Relaxed surfaces of Zr2NiSi (Amm2)

Miller indices refer to the conventional cell with roughly a = 3.7 Å, b = 3.8 Å, c = 10.0 Å. A slab's termination, or an adsorbate's site, needn't be the most stable one. Unless it was free, the lattice is the bulk crystal's, which may come from another functional.

A (001) slab (3 Ni, 3 Si and 6 Zr atoms), relaxed in r2SCAN with the first 4 atoms held:
12
Lattice="3.7203 0 0 0 3.759 0 0 0 27.8813" pbc="T T F"
Zr 1.86 1.879 12.492
Ni 0 0 13.207
Si 0 1.879 14.647
Zr 1.86 0 15.389
Zr 0 1.879 7.605
Ni 1.86 0 8.184
Si 1.86 1.879 9.67
Zr 0 0 10.393
Zr 0 1.879 17.433
Ni 1.86 0 18.253
Si 1.86 1.879 19.641
Zr 0 0 20.151

A (111) slab (5 Ni, 5 Si and 10 Zr atoms, net moment 0.7 μB), relaxed in r2SCAN with the first 6 atoms held:
20
Lattice="5.2887 0 0 -1.3085 5.1642 0 0 0 26.1339" pbc="T T F"
Ni -0.055 2.794 10.966
Si 3.898 3.847 12.612
Zr 1.254 4.564 12.802
Zr -0.082 1.425 13.339
Ni 2.562 2.117 13.522
Si 1.227 3.17 15.168
Si 3.972 5.151 7.477
Zr 2.608 0.698 7.768
Ni 2.593 3.447 8.35
Zr -0.091 2.721 8.356
Si 1.251 4.532 10.059
Zr 5.199 0.089 10.271
Zr 2.574 2.111 10.746
Zr 3.868 3.862 15.366
Zr 2.556 0.733 15.894
Ni -0.114 1.487 16.151
Zr 1.234 3.253 17.835
Si 3.875 2.583 17.909
Zr 5.131 0.139 18.262
Ni 2.446 0.777 18.394
